Relaxed structures from a DFT study of interstitial H in amorphous In-Zn oxide (In:Zn = 5:1)

They can include metastable forms and reference structures, such as a clean host or a free molecule. Learned potentials proposed many of the starting structures, and made any amorphous part.

A periodic cell (HIn60O102Zn12, charge +1), relaxed in HSE06:
175
Lattice="13.2354 0 0 0 13.2354 0 0 0 13.2354" pbc="T T T"
O 10.923 3.007 0.109
O 3.353 4.318 0.098
Zn 13.225 6.302 0.338
In 6.838 6.26 0.428
O 0.747 11.732 0.417
O 8.3 1.777 0.716
In 12.889 3.035 0.718
In 7.611 13.063 0.715
H 3.471 1.252 0.811
O 4.844 6.913 0.848
O 11.354 10.439 0.837
O 9.063 8.603 0.892
O 6.692 4.139 1.075
In 4.102 8.912 1.116
O 0.159 1.03 1.177
Zn 4.874 3.511 1.194
O 11.179 6.203 1.175
O 5.584 12.867 1.211
O 1.577 6.321 1.327
In 11.154 8.425 1.278
In 12.087 12.359 1.411
O 3.555 1.961 1.523
O 3.888 10.918 1.646
O 1.599 9.399 1.716
O 6.301 9.407 1.802
Zn 2.423 4.706 1.866
In 1.878 11.398 2.179
O 0.964 3.543 2.327
In 7.774 2.953 2.449
O 10.603 0.014 2.512
O 7.006 6.686 2.533
O 7.844 11.996 2.487
In 8.091 8.504 2.668
In 1.549 1.576 2.802
O 11.48 3.549 2.807
O 4.176 4.646 2.753
In 1.348 7.636 2.849
In 5.909 11.199 2.876
In 4.469 0.752 3.028
In 10.479 5.475 2.985
O 12.397 8.107 3.04
In 4.981 6.502 3.056
O 3.534 7.979 3.147
O 2.583 13.052 3.059
O 13.221 11.757 3.233
O 8.701 4.538 3.418
O 5.935 2.3 3.464
In 10.802 1.745 3.607
O 9.513 7.285 3.772
O 8.712 1.708 3.85
In 9.408 12.162 3.879
O 13.045 1.655 4.04
O 10.52 10.429 4.057
In 13.02 3.869 4.25
In 12.571 9.951 4.152
O 3.115 2.099 4.272
O 0.947 5.822 4.305
O 7.81 9.641 4.332
Zn 4.409 3.534 4.351
O 5.491 12.793 4.396
O 5.033 10.102 4.533
In 7.911 6.045 4.614
O 1.19 8.777 4.651
In 7.045 0.997 4.891
O 11.438 5.359 4.876
In 3.204 9.15 4.945
O 5.924 6.692 5.009
In 12.881 13.044 5.026
O 10.846 0.234 5.211
In 12.648 7.037 5.165
In 9.62 9.057 5.364
O 8.153 12.59 5.53
In 6.358 8.739 5.593
O 3.802 4.833 5.651
O 11.659 8.67 5.862
O 13.05 11.109 5.907
Zn 2.259 1.925 5.969
Zn 5.072 11.507 6.019
O 0.868 3.469 6.111
O 11.21 2.938 6.226
In 1.846 5.339 6.184
O 8.241 7.711 6.16
O 1.232 0.33 6.289
Zn 10.176 4.558 6.304
O 6.436 2.269 6.424
O 8.178 4.926 6.407
O 4.114 8.089 6.499
O 3.186 10.66 6.506
In 4.821 6.128 6.903
In 10.258 1.191 6.982
O 0.214 6.428 7.012
O 6.565 10.152 7.044
In 1.551 11.735 7.089
O 9.841 10.303 7.299
In 11.979 10.043 7.439
In 8.005 11.662 7.399
O 3.332 2.004 7.626
O 5.569 12.561 7.633
In 12.775 2.864 7.714
In 5.254 1.316 7.805
In 7.248 3.615 7.859
O 10.292 5.74 7.926
In 8.348 6.644 7.898
O 12.09 0.903 8.012
O 2.842 5.721 8.014
Zn 3.67 9.292 7.96
O 9.032 0.055 8.169
O 6.179 7.154 8.209
O 9.211 2.842 8.26
O 5.274 4.501 8.423
O 0.062 11.239 8.528
In 12.118 6.404 8.582
Zn 6.681 9.194 8.828
In 3.283 3.798 8.938
O 11.555 8.528 8.919
O 2.738 12.271 8.903
O 1.194 2.845 9.069
In 2.103 0.976 9.332
O 6.582 1.931 9.303
O 12.114 4.207 9.288
Zn 4.725 11.816 9.266
O 7.868 5.144 9.359
O 8.398 8.093 9.435
O 2.335 8.989 9.398
In 9.693 9.771 9.421
O 4.923 9.876 9.371
O 7.824 10.842 9.443
In 9.918 4.321 9.649
In 2.18 6.884 9.624
In 8.658 1.369 9.75
In 11.858 13.04 9.774
In 5.926 5.95 9.933
In 1.41 10.979 10.12
O 3.672 2.072 10.214
O 0.185 6.722 10.195
O 10.728 11.392 10.277
O 10.652 1.305 10.5
O 4.158 7.058 10.545
O 0.635 13.143 10.566
O 2.412 4.912 10.654
In 0.46 4.062 10.786
O 10.554 6.005 10.897
Zn 7.363 11.948 10.932
Zn 5.768 1.187 10.998
In 12.181 8.3 10.98
O 5.402 12.505 10.99
In 3.952 9.173 11.086
O 8.889 3.147 11.202
O 0.022 10.017 11.274
In 8.909 7.246 11.366
O 7.913 0.501 11.545
O 10.186 8.97 11.459
O 2.73 10.841 11.762
O 5.845 5.234 11.853
O 7.085 7.795 12.143
O 1.086 2.478 12.168
In 3.282 2.595 12.178
In 7.201 3.578 12.314
In 10.391 11.023 12.33
O 5.452 2.407 12.431
In 3.724 6.133 12.435
In 9.92 1.443 12.468
In 1.019 0.306 12.599
O 12.796 4.731 12.574
O 5.215 9.992 12.588
O 2.84 8.186 12.655
O 8.216 11.316 12.684
O 3.09 0.476 12.755
In 10.588 4.951 12.773
O 8.587 5.53 12.754
In 4.318 11.965 12.871
O 11.063 12.951 12.856
O 12.704 8.057 13.028
In 1.098 9.607 12.964
In 7.227 9.568 13.158

A periodic cell (HIn60O102Zn12, charge +1), relaxed in r2SCAN:
175
Lattice="13.2354 0 0 0 13.2354 0 0 0 13.2354" pbc="T T T"
O 10.927 2.941 0.123
O 3.343 4.315 0.14
Zn 13.205 6.308 0.337
In 6.792 6.182 0.451
O 0.729 11.673 0.456
In 7.663 13.073 0.634
O 8.327 1.846 0.768
In 12.89 3.025 0.782
O 4.808 6.899 0.84
O 8.993 8.467 0.789
O 11.256 10.436 0.877
In 4.075 8.915 1.113
O 5.605 12.945 1.063
O 6.649 4.126 1.153
O 11.163 6.197 1.153
O 0.154 0.999 1.256
O 1.609 6.322 1.259
In 11.11 8.406 1.27
Zn 4.832 3.557 1.365
O 3.514 2.073 1.5
In 12.099 12.32 1.469
O 3.949 10.95 1.623
O 1.679 9.388 1.717
O 6.292 9.373 1.741
Zn 2.411 4.698 1.902
In 1.914 11.406 2.192
O 10.51 0.038 2.371
O 0.948 3.576 2.38
O 7.826 12.008 2.423
In 7.774 2.976 2.551
O 7.002 6.657 2.553
In 8.074 8.498 2.621
In 4.51 0.734 2.769
In 1.63 1.607 2.806
O 11.481 3.572 2.78
In 1.343 7.612 2.831
O 4.125 4.692 2.858
In 5.923 11.163 2.855
In 10.506 5.505 3.001
O 12.398 8.096 3.008
In 4.969 6.53 3.081
O 2.628 13.048 3.076
O 3.514 7.994 3.16
O 13.232 11.761 3.259
O 5.917 2.304 3.448
In 10.818 1.733 3.53
O 8.744 4.542 3.497
O 9.524 7.327 3.733
In 9.384 12.188 3.836
O 8.722 1.685 3.897
O 13.036 1.657 4.027
O 10.506 10.445 3.998
In 12.563 9.955 4.152
O 3.115 2.098 4.327
In 13.005 3.846 4.298
O 0.975 5.819 4.303
O 7.768 9.664 4.28
O 5.454 12.792 4.288
Zn 4.423 3.489 4.393
O 5.005 10.097 4.52
In 7.908 6.071 4.627
O 1.146 8.75 4.662
In 6.984 0.972 4.864
O 11.451 5.384 4.9
O 5.906 6.698 5.035
In 3.161 9.155 4.957
O 10.825 0.209 5.131
In 12.895 13.077 5.071
In 12.69 7.06 5.176
In 9.6 9.094 5.331
O 8.105 12.565 5.491
In 6.334 8.742 5.584
O 3.833 4.767 5.718
O 11.641 8.685 5.837
O 13.068 11.117 5.926
Zn 5.028 11.538 5.941
Zn 2.317 1.945 6.037
O 8.243 7.723 6.136
O 11.225 2.962 6.192
O 0.882 3.462 6.158
In 1.874 5.327 6.196
O 1.275 0.358 6.292
Zn 10.161 4.558 6.296
O 6.416 2.315 6.378
O 8.158 4.943 6.437
O 4.063 8.078 6.513
O 3.182 10.685 6.501
In 10.218 1.215 6.893
In 4.817 6.121 6.934
O 0.268 6.473 7.033
O 6.55 10.132 7.045
In 1.563 11.78 7.133
O 9.811 10.321 7.263
In 11.962 10.051 7.427
In 7.958 11.676 7.381
O 5.588 12.544 7.557
In 5.263 1.307 7.741
In 12.795 2.826 7.74
O 12.092 0.85 7.846
O 3.335 1.996 7.755
In 7.228 3.628 7.889
O 10.289 5.749 7.918
In 8.341 6.661 7.895
Zn 3.664 9.319 7.948
O 2.853 5.704 8.048
O 9.02 0.07 8.12
O 9.202 2.86 8.234
O 6.176 7.182 8.201
O 5.286 4.508 8.499
In 12.126 6.406 8.568
O 0.011 11.293 8.555
Zn 6.664 9.203 8.823
O 11.525 8.538 8.895
O 2.776 12.27 8.943
In 3.285 3.821 9.061
O 1.202 2.824 9.154
Zn 4.772 11.835 9.242
O 6.607 1.894 9.273
O 12.124 4.212 9.287
O 7.874 5.197 9.429
O 8.362 8.113 9.437
O 2.301 9.025 9.37
In 9.657 9.777 9.394
O 4.914 9.9 9.351
O 7.785 10.879 9.437
In 2.184 0.975 9.54
In 9.942 4.325 9.632
In 2.146 6.918 9.598
In 11.908 12.957 9.613
In 8.697 1.357 9.737
In 5.928 6.016 9.967
In 1.397 10.985 10.141
O 0.153 6.759 10.204
O 10.67 11.407 10.226
O 10.758 1.271 10.365
O 3.662 2.181 10.43
O 4.152 7.075 10.548
O 0.61 13.121 10.54
O 2.349 5.024 10.717
In 0.464 4.023 10.841
Zn 5.532 1.341 10.864
O 10.551 6.01 10.925
Zn 7.403 12.005 10.938
O 5.469 12.612 10.934
In 12.152 8.306 10.975
In 3.946 9.161 11.063
O 9.029 3.091 11.17
O 13.172 10.074 11.293
In 8.889 7.202 11.353
O 10.157 8.957 11.449
O 8.166 0.47 11.658
O 2.71 10.778 11.772
H 5.407 4.17 11.908
O 5.637 5.147 11.865
O 6.999 7.642 12.062
O 1.017 2.449 12.262
O 5.57 2.57 12.322
In 10.46 11.01 12.28
O 2.94 0.295 12.446
In 10.138 1.338 12.367
In 3.501 6.15 12.471
O 5.235 10.004 12.523
In 0.837 0.255 12.602
In 3.245 2.366 12.576
In 7.519 3.288 12.585
O 12.768 4.731 12.599
O 2.792 8.191 12.639
O 8.252 11.254 12.641
O 11.367 12.911 12.748
In 10.585 4.903 12.775
O 8.525 5.364 12.773
In 4.309 11.981 12.808
O 12.694 8.071 13.04
In 1.074 9.609 12.968
In 7.22 9.496 13.065

A periodic cell (HIn60O102Zn12, charge +1), relaxed in HSE06:
175
Lattice="13.2354 0 0 0 13.2354 0 0 0 13.2354" pbc="T T T"
O 10.934 2.941 0.111
O 3.335 4.343 0.119
Zn 13.196 6.304 0.338
O 0.734 11.677 0.44
In 6.812 6.178 0.461
In 7.657 13.072 0.638
In 12.898 3.003 0.746
O 8.31 1.84 0.771
O 4.83 6.91 0.834
O 9.029 8.52 0.846
O 11.285 10.429 0.855
O 6.644 4.124 1.147
In 4.096 8.919 1.106
O 5.609 12.939 1.055
O 0.16 0.992 1.226
O 11.149 6.19 1.176
O 1.574 6.34 1.297
In 11.132 8.41 1.271
Zn 4.819 3.6 1.366
In 12.099 12.315 1.448
O 3.523 2.106 1.489
O 3.95 10.942 1.614
O 1.675 9.401 1.707
O 6.303 9.388 1.762
Zn 2.39 4.711 1.884
In 1.916 11.411 2.169
O 10.553 0.003 2.436
O 0.925 3.567 2.351
O 7.825 12.015 2.425
O 6.996 6.67 2.546
In 7.753 2.978 2.553
In 8.08 8.487 2.642
In 4.511 0.752 2.737
In 1.622 1.616 2.795
O 11.45 3.555 2.818
In 1.345 7.643 2.837
In 5.917 11.177 2.848
O 4.11 4.73 2.851
In 10.482 5.483 3.012
O 12.402 8.117 3.015
O 2.633 13.069 3.001
In 4.975 6.55 3.076
O 3.527 8.012 3.15
O 0.006 11.744 3.245
O 5.907 2.303 3.442
In 10.802 1.719 3.548
O 8.703 4.554 3.482
O 9.51 7.301 3.761
In 9.382 12.165 3.844
O 8.708 1.686 3.877
O 13.038 1.655 4.015
O 10.512 10.442 4.039
In 12.566 9.953 4.161
O 3.082 2.106 4.319
In 13 3.841 4.285
O 0.953 5.81 4.317
O 7.795 9.639 4.297
O 5.448 12.807 4.254
Zn 4.37 3.508 4.371
O 5.019 10.107 4.529
In 7.904 6.071 4.645
O 1.17 8.762 4.651
In 6.988 0.965 4.848
O 11.442 5.373 4.898
O 5.917 6.721 5.026
In 3.181 9.155 4.956
In 12.888 13.061 5.027
O 10.834 0.231 5.164
In 12.676 7.042 5.173
In 9.615 9.067 5.341
O 8.094 12.551 5.475
In 6.354 8.758 5.59
O 3.809 4.806 5.702
O 11.655 8.672 5.842
O 13.047 11.117 5.923
Zn 5.012 11.558 5.927
Zn 2.281 1.932 6.032
O 1.263 0.324 6.244
O 0.86 3.462 6.161
In 1.85 5.32 6.202
O 8.25 7.72 6.159
O 11.224 2.963 6.258
Zn 10.171 4.566 6.324
O 6.437 2.293 6.375
O 8.163 4.943 6.442
O 4.075 8.088 6.507
O 3.161 10.682 6.495
In 10.262 1.207 6.939
In 4.802 6.133 6.915
O 0.239 6.453 7.029
O 6.581 10.138 7.05
In 1.545 11.775 7.12
O 9.829 10.313 7.275
In 11.967 10.044 7.426
In 7.996 11.666 7.366
O 5.543 12.559 7.541
In 5.256 1.316 7.719
O 3.332 1.998 7.744
In 12.791 2.84 7.763
O 12.113 0.862 7.915
In 7.234 3.615 7.875
In 8.331 6.652 7.905
Zn 3.666 9.323 7.946
O 2.841 5.705 8.043
O 10.283 5.752 7.952
O 9.006 0.084 8.107
O 6.166 7.156 8.194
O 9.194 2.861 8.262
O 5.268 4.488 8.47
O 0.032 11.267 8.549
In 12.122 6.408 8.577
Zn 6.676 9.219 8.822
O 11.526 8.542 8.898
O 2.752 12.284 8.933
In 3.27 3.814 9.046
O 6.596 1.885 9.248
O 1.199 2.816 9.155
Zn 4.759 11.839 9.229
O 12.128 4.214 9.311
O 7.852 5.184 9.414
O 8.363 8.111 9.439
O 2.323 9.007 9.377
In 9.667 9.774 9.4
O 4.919 9.902 9.354
O 7.817 10.887 9.43
In 2.173 0.978 9.536
In 9.929 4.32 9.646
In 2.146 6.912 9.599
In 8.683 1.353 9.738
In 11.915 12.951 9.658
In 5.899 5.97 9.924
In 1.42 10.979 10.13
O 0.15 6.79 10.188
O 10.713 11.372 10.249
O 10.728 1.236 10.38
O 3.643 2.178 10.421
O 4.158 7.071 10.546
O 0.62 13.118 10.565
O 2.34 5.022 10.689
Zn 5.533 1.345 10.849
In 0.473 4.019 10.844
O 10.517 5.977 10.945
Zn 7.386 12 10.936
O 5.46 12.61 10.925
In 12.163 8.334 10.969
In 3.958 9.16 11.061
O 9.013 3.079 11.172
In 8.894 7.203 11.342
O 0.001 10.047 11.283
O 10.163 8.945 11.446
O 8.143 0.471 11.651
O 5.643 5.168 11.844
O 2.735 10.782 11.757
H 5.433 4.19 11.898
O 7.061 7.659 12.129
O 1.043 2.45 12.255
O 5.576 2.604 12.283
In 10.416 11.005 12.3
In 10.11 1.349 12.364
O 2.99 0.31 12.473
In 3.552 6.165 12.46
O 5.248 9.992 12.526
In 0.916 0.254 12.613
In 3.269 2.387 12.567
In 7.522 3.284 12.595
O 12.77 4.722 12.596
O 2.82 8.192 12.645
O 8.233 11.253 12.647
In 10.583 4.905 12.797
O 8.526 5.337 12.794
In 4.327 11.969 12.8
O 11.249 12.9 12.796
O 12.692 8.068 13.03
In 1.092 9.599 12.965
In 7.23 9.501 13.105

A periodic cell (HIn60O102Zn12, charge +1), relaxed in r2SCAN:
175
Lattice="13.2354 0 0 0 13.2354 0 0 0 13.2354" pbc="T T T"
O 10.934 2.99 0.118
O 3.398 4.297 0.168
Zn 13.231 6.324 0.344
In 6.773 6.199 0.385
O 0.725 11.707 0.394
In 7.642 13.103 0.561
O 8.317 1.84 0.674
In 12.892 3.063 0.792
O 4.821 6.969 0.847
O 9.03 8.562 0.815
O 11.27 10.483 0.858
O 5.535 12.937 0.95
O 6.659 4.124 1.131
In 4.107 9.014 1.1
O 0.16 1.022 1.249
O 11.185 6.241 1.158
O 1.609 6.325 1.299
In 11.135 8.45 1.258
O 3.831 11.095 1.333
H 5.231 12.07 1.324
Zn 4.864 3.474 1.387
In 12.098 12.367 1.424
O 3.498 1.971 1.51
O 1.694 9.418 1.705
O 6.298 9.521 1.825
Zn 2.444 4.708 1.889
In 1.891 11.452 2.133
O 10.591 0.131 2.393
O 0.983 3.587 2.385
O 7.879 12.162 2.428
In 7.819 2.952 2.457
O 6.995 6.638 2.525
In 8.074 8.426 2.603
In 1.628 1.613 2.789
O 11.531 3.615 2.769
In 1.359 7.649 2.821
O 4.159 4.681 2.85
In 4.433 0.737 2.952
In 10.529 5.529 2.99
In 4.962 6.545 3.049
O 12.406 8.13 2.999
O 3.54 8.051 3.158
O 13.198 11.765 3.218
O 2.559 13.018 3.188
O 5.948 2.278 3.417
O 8.77 4.529 3.434
In 6.411 11.047 3.382
In 10.852 1.814 3.582
O 9.509 7.322 3.755
In 9.499 12.278 3.825
O 8.752 1.704 3.892
O 13.057 1.688 4.028
O 10.469 10.444 3.994
In 12.546 9.968 4.134
O 3.171 2.078 4.331
In 13.05 3.882 4.298
O 1.005 5.83 4.322
O 7.713 9.588 4.293
O 5.473 12.772 4.338
Zn 4.453 3.508 4.394
In 7.906 6.02 4.602
O 5.019 10.065 4.646
O 1.142 8.744 4.67
In 7.032 0.975 4.854
O 11.477 5.412 4.888
O 5.907 6.634 5.026
In 3.151 9.14 4.983
In 12.918 13.077 5.012
O 10.841 0.238 5.159
In 12.725 7.078 5.19
In 9.598 9.078 5.333
O 8.028 12.417 5.367
O 3.832 4.738 5.733
In 6.292 8.629 5.713
O 11.642 8.691 5.821
O 13.062 11.13 5.896
Zn 2.344 1.946 6.048
O 8.243 7.71 6.138
Zn 4.982 11.489 6.056
O 1.27 0.373 6.249
O 11.28 2.979 6.165
O 0.918 3.463 6.167
In 1.887 5.337 6.216
Zn 10.214 4.575 6.289
O 6.447 2.291 6.37
O 8.205 4.925 6.402
O 4.09 8.042 6.517
O 3.141 10.653 6.543
In 10.259 1.27 6.921
In 4.83 6.063 6.962
O 0.28 6.478 7.05
O 6.563 10.115 7.068
In 1.546 11.823 7.135
O 9.81 10.309 7.249
In 11.964 10.053 7.406
In 7.981 11.654 7.35
O 5.595 12.551 7.567
In 5.268 1.319 7.748
O 3.347 1.989 7.753
In 12.858 2.82 7.76
O 12.097 0.876 7.884
In 7.267 3.62 7.854
O 10.315 5.739 7.912
In 8.374 6.647 7.897
O 8.974 0.1 8.039
Zn 3.628 9.257 7.963
O 2.866 5.688 8.063
O 9.241 2.852 8.223
O 6.202 7.148 8.198
O 5.314 4.478 8.47
O 13.226 11.299 8.523
In 12.133 6.397 8.588
O 11.536 8.544 8.89
Zn 6.683 9.182 8.858
O 2.754 12.269 8.949
In 3.301 3.801 9.055
O 1.237 2.78 9.206
Zn 4.737 11.786 9.186
O 6.613 1.907 9.269
O 12.147 4.198 9.291
O 4.907 9.855 9.335
O 7.911 5.146 9.366
O 8.381 8.095 9.446
O 2.283 8.971 9.367
In 9.677 9.764 9.393
O 7.805 10.858 9.416
In 2.153 6.877 9.635
In 11.867 13.01 9.65
In 2.246 0.945 9.72
In 8.675 1.352 9.715
In 9.953 4.309 9.656
In 5.98 5.939 9.985
In 1.34 10.947 10.093
O 0.156 6.739 10.223
O 10.643 11.438 10.207
O 10.701 1.327 10.387
O 3.768 2.229 10.413
O 4.191 7.022 10.533
O 0.555 13.106 10.533
O 2.375 5.003 10.732
Zn 5.591 1.305 10.868
In 0.482 4.027 10.857
O 10.571 6.035 10.897
Zn 7.394 11.974 10.899
O 5.442 12.565 10.857
In 12.15 8.287 10.981
In 3.965 9.093 11.053
O 8.915 3.122 11.187
O 13.143 10.071 11.292
In 8.904 7.246 11.404
O 10.176 8.989 11.455
O 8.091 0.448 11.579
O 2.671 10.714 11.672
O 5.853 5.13 11.877
O 2.861 0.329 12.144
O 7.029 7.771 12.106
O 1.045 2.476 12.281
In 10.463 11.052 12.266
In 10.019 1.432 12.393
In 7.226 3.443 12.399
In 3.642 6.096 12.445
O 5.23 10.019 12.491
In 4.168 11.967 12.55
In 0.774 0.311 12.57
O 5.553 2.188 12.551
In 3.33 2.364 12.566
O 12.781 4.757 12.604
O 2.814 8.161 12.627
O 8.25 11.3 12.651
O 11.3 12.985 12.736
In 10.589 4.946 12.778
O 8.585 5.511 12.777
In 1.099 9.6 12.94
O 12.717 8.085 13.044
In 7.209 9.573 13.125

A periodic cell (HIn60O102Zn12, charge +1), relaxed in HSE06:
175
Lattice="13.2354 0 0 0 13.2354 0 0 0 13.2354" pbc="T T T"
O 10.932 3.001 0.109
O 3.397 4.318 0.139
Zn 13.225 6.32 0.344
In 6.799 6.209 0.391
O 0.721 11.71 0.379
In 7.649 13.081 0.586
O 8.309 1.806 0.694
In 12.891 3.042 0.757
O 4.844 6.979 0.839
O 11.291 10.476 0.839
O 9.058 8.605 0.868
O 5.55 12.92 0.957
O 6.671 4.124 1.109
In 4.122 9.015 1.087
O 0.164 1.018 1.218
O 11.178 6.236 1.18
O 1.577 6.339 1.336
In 11.155 8.454 1.256
O 3.827 11.081 1.313
H 5.219 12.067 1.326
Zn 4.863 3.509 1.38
In 12.096 12.362 1.402
O 3.512 2.008 1.512
O 1.686 9.43 1.695
O 6.31 9.532 1.841
Zn 2.431 4.716 1.861
In 1.893 11.456 2.105
O 0.967 3.579 2.349
In 7.811 2.95 2.449
O 7.909 12.146 2.445
O 10.647 0.1 2.466
O 6.992 6.655 2.515
In 8.084 8.421 2.623
In 1.628 1.621 2.767
O 11.511 3.6 2.801
O 4.154 4.715 2.834
In 1.359 7.679 2.824
In 4.436 0.762 2.949
In 10.511 5.509 2.998
In 4.97 6.565 3.042
O 12.41 8.152 3.002
O 3.553 8.067 3.146
O 2.569 13.037 3.119
O 13.21 11.747 3.204
O 5.952 2.282 3.411
O 8.736 4.542 3.412
In 6.433 11.047 3.393
In 10.849 1.805 3.605
O 9.493 7.301 3.781
O 8.751 1.713 3.876
In 9.514 12.266 3.854
O 13.07 1.689 4.018
O 10.476 10.442 4.038
In 12.549 9.966 4.14
O 3.155 2.078 4.323
In 13.057 3.884 4.273
O 0.985 5.817 4.34
O 7.725 9.582 4.303
O 5.493 12.784 4.306
Zn 4.4 3.535 4.373
In 7.902 6.017 4.613
O 1.167 8.743 4.665
O 5.037 10.074 4.656
In 7.043 0.982 4.84
O 11.471 5.403 4.882
O 5.92 6.655 5.014
In 3.174 9.134 4.978
In 12.918 13.064 4.97
O 10.857 0.255 5.192
In 12.716 7.061 5.192
In 9.61 9.057 5.344
O 8.043 12.438 5.38
O 3.808 4.782 5.714
In 6.309 8.642 5.722
O 11.653 8.677 5.826
O 13.039 11.13 5.885
Zn 2.307 1.932 6.037
Zn 4.978 11.502 6.048
O 1.262 0.335 6.216
O 11.264 2.971 6.226
O 0.893 3.458 6.163
In 1.861 5.322 6.227
O 8.247 7.715 6.157
Zn 10.22 4.583 6.307
O 6.469 2.273 6.373
O 8.206 4.928 6.404
O 4.113 8.052 6.508
O 3.129 10.644 6.531
In 4.817 6.072 6.949
In 10.284 1.251 6.967
O 0.248 6.452 7.051
O 6.592 10.128 7.069
In 1.532 11.8 7.111
O 9.828 10.303 7.26
In 8.019 11.648 7.348
In 11.968 10.045 7.405
O 5.547 12.566 7.56
In 5.262 1.329 7.728
O 3.346 2 7.732
In 12.835 2.839 7.769
In 7.269 3.613 7.844
O 10.307 5.742 7.935
In 8.367 6.643 7.903
O 12.103 0.889 7.96
Zn 3.634 9.255 7.959
O 8.972 0.103 8.055
O 2.857 5.689 8.056
O 6.196 7.129 8.19
O 9.225 2.847 8.253
O 5.297 4.471 8.451
O 0.029 11.249 8.506
In 12.123 6.395 8.602
O 11.533 8.548 8.895
Zn 6.697 9.202 8.857
O 2.728 12.283 8.932
In 3.291 3.796 9.046
O 1.223 2.785 9.183
Zn 4.716 11.789 9.178
O 6.591 1.902 9.254
O 12.142 4.199 9.31
O 7.891 5.137 9.348
O 4.912 9.856 9.336
O 8.386 8.092 9.446
O 2.309 8.947 9.372
In 9.689 9.761 9.401
O 7.837 10.862 9.416
In 2.15 6.866 9.635
In 2.21 0.957 9.651
In 8.649 1.353 9.727
In 9.933 4.305 9.664
In 11.853 13.029 9.716
In 5.962 5.916 9.951
In 1.361 10.944 10.08
O 0.151 6.769 10.208
O 10.691 11.409 10.235
O 10.662 1.319 10.422
O 3.719 2.202 10.397
O 4.192 7.013 10.534
O 0.563 13.113 10.55
O 2.362 4.994 10.699
Zn 5.569 1.289 10.854
In 0.485 4.018 10.854
O 10.546 6.002 10.902
Zn 7.374 11.969 10.9
O 5.427 12.55 10.854
In 12.163 8.316 10.975
In 3.971 9.088 11.045
O 8.881 3.126 11.194
O 13.206 10.044 11.282
In 8.911 7.245 11.394
O 10.183 8.978 11.454
O 8.062 0.445 11.573
O 2.692 10.714 11.653
O 5.873 5.167 11.862
O 7.078 7.786 12.15
O 2.912 0.329 12.226
O 1.058 2.473 12.268
In 10.414 11.048 12.289
In 9.973 1.449 12.411
In 7.202 3.467 12.379
In 3.697 6.108 12.438
O 5.539 2.23 12.504
O 5.239 9.997 12.49
In 4.184 11.945 12.55
In 0.857 0.307 12.578
In 3.342 2.373 12.558
O 12.786 4.747 12.6
O 2.838 8.161 12.631
O 8.227 11.295 12.66
In 10.593 4.956 12.791
O 8.601 5.53 12.784
O 11.17 12.974 12.789
In 1.119 9.587 12.935
O 12.715 8.081 13.033
In 7.212 9.572 13.157
